Tetragonal AgIn3Sb2Se2 from first principles

AgIn3Sb2Se2 was modelled from AgIn3P2Se2 (P-4m2; itself a constructed crystal) by replacing P by Sb.

The geometry is from r2SCAN (VASP, 520 eV cutoff) under symmetry constraints. Single-point runs followed with the hybrid HSE06 (VASP). Values from PBEsol (VASP) and the machine-learned potential MACE-MPA-0 follow a separate relaxation.

Computing times, on virtual CPUs of a shared Intel Xeon server
Method | k-points | One run
r2SCAN (VASP) | 6×6×2 | not given
r2SCAN (GPAW) | 6×6×2 | 6.7 min on 6 CPUs
PBEsol (VASP) | 6×6×2 | not given
LAK (VASP) | 6×6×2 | not given
M06-SX (VASP) | 4×4×1 | not given
HSE06 (VASP) | 10×10×4 | not given
MACE-MPA-0 | n/a | under 1 s on 1 CPU
One run is the wall time to compute the 8-atom cell from scratch, at fixed geometry with those k-points, plus any analysis of its bands, orbitals and charges, which differs between methods. HSE06 (VASP) takes its exact exchange from every second k-point along each axis.

Spin-orbit coupling is left out of the properties listed below, though the crystal holds Sb.

The crystal is tetragonal (P-4m2). Its primitive cell in extended XYZ format, in Å:
8
Lattice="4.5063 0 0 0 4.5063 0 0 0 12.4514" pbc="T T T"
Sb 0 2.253 4.546
Sb 2.253 0 7.905
Se 0 2.253 11.029
Se 2.253 0 1.423
Ag 0 0 0
In 0 0 6.226
In 2.253 2.253 2.876
In 2.253 2.253 9.576

Ag has 4 Se at 2.66 Å.

Band gap (eV): r2SCAN gives 0.00, HSE06 gives 0.17, PBEsol gives 0.00
Formation energy (eV/atom): r2SCAN gives −0.352, PBEsol gives −0.189, MACE-MPA-0 gives −0.267
Volume per atom (Å³): r2SCAN gives 31.61, PBEsol gives 30.90, MACE-MPA-0 gives 32.62
Bulk modulus (GPa): MACE-MPA-0 gives 41

It has no band gap in r2SCAN.

At 0 K, MACE-MPA-0 finds no imaginary vibration in a supercell of 32 atoms.